Relaxed structures from a DFT study of the aqueous oxidation of the Ge-Si bond of Ge(SiH3)(OH)2-SiH3 (a cluster model of SiGe) by HO2⁻; 4 further explicit waters, multistep oxidation

They can include metastable forms and fragments. Learned potentials proposed many of the starting structures.

The reactants' complex (1 Ge, 17 H, 8 O and 2 Si atoms, charge -1, singlet), relaxed in B3LYP-D4 in a continuum of water:
28
pbc="F F F"
O 0.319 -1.48 0.976
Ge 0.964 0.215 0.585
O 0.383 0.595 -1.043
Si -0.05 1.64 2.243
Si 3.368 0.02 0.58
O -0.541 -2.438 -1.54
O -0.06 -1.474 -2.504
O -2.918 -1.406 -0.851
O -2.144 1.2 -1.253
O 2.18 1.7 -2.632
O -2.249 -1.726 1.841
H 0.141 -1.942 0.125
H 0.155 -0.653 -1.921
H 0.291 1.18 3.614
H -1.529 1.625 2.083
H 0.44 3.032 2.069
H 3.845 -0.538 1.873
H 4.003 1.349 0.377
H 3.791 -0.889 -0.518
H -1.471 -2.115 -1.345
H -2.808 -1.521 0.122
H -2.719 -0.447 -1.001
H -1.152 1.017 -1.141
H -2.386 1.768 -0.507
H 2.433 2.538 -2.22
H 1.495 1.305 -2.01
H -2.491 -0.958 2.381
H -1.29 -1.596 1.618

The products' complex (1 Ge, 17 H, 8 O and 2 Si atoms, charge -1, singlet), relaxed in B3LYP-D4 in a continuum of water:
28
pbc="F F F"
O 0.864 2.056 0.482
Ge -0.38 1.755 -0.786
O -1.821 1.014 -0.026
Si -0.888 3.798 -1.91
Si -2.185 -2.053 2.117
O 0.311 0.555 -1.954
O 3.103 0.214 -1.732
O -0.007 -1.989 -0.99
O 2.543 -1.823 0.149
O -1.154 -1.208 1.207
O 1.141 -0.243 1.963
H 1.012 1.261 1.054
H -1.596 0.159 0.463
H -1.371 4.781 -0.912
H -1.937 3.528 -2.921
H 0.346 4.291 -2.566
H -1.681 -2.255 3.511
H -2.451 -3.416 1.563
H -3.516 -1.383 2.243
H 3.037 -0.499 -1.059
H -0.525 -2.661 -1.456
H -0.515 -1.769 -0.142
H 1.722 -2.064 -0.333
H 2.195 -1.285 0.896
H 1.209 -0.194 2.928
H 0.153 -0.381 -1.666
H 0.231 -0.64 1.76
H 2.161 0.449 -1.883

An intermediate (1 Ge, 17 H, 8 O and 2 Si atoms, charge -1, singlet), relaxed in B3LYP-D4 in a continuum of water:
28
pbc="F F F"
O 1.917 -1.546 0.951
Ge 0.437 -1.021 0.009
O 0.785 0.795 -0.261
Si 0.779 -2.102 -2.124
Si -1.612 -1.244 1.286
O -2.228 0.421 0.556
O -1.484 1.588 1.012
O 2.052 2.063 1.759
O 0.141 1.395 -2.85
O 1.652 -0.136 3.373
O -2.366 0.662 -2.102
H 1.868 -1.171 1.859
H 0.676 1.072 -1.205
H 0.889 -3.57 -1.917
H -0.367 -1.839 -3.031
H 2.029 -1.615 -2.765
H -1.621 -0.634 2.652
H -1.174 -2.653 1.77
H -2.849 -1.736 0.592
H -0.617 1.476 0.541
H 2.996 2.165 1.564
H 1.66 1.654 0.946
H -0.81 1.192 -2.647
H 0.162 2.344 -3.045
H 0.708 -0.14 3.594
H 1.789 0.706 2.872
H -3.074 1.298 -2.283
H -2.338 0.575 -1.105
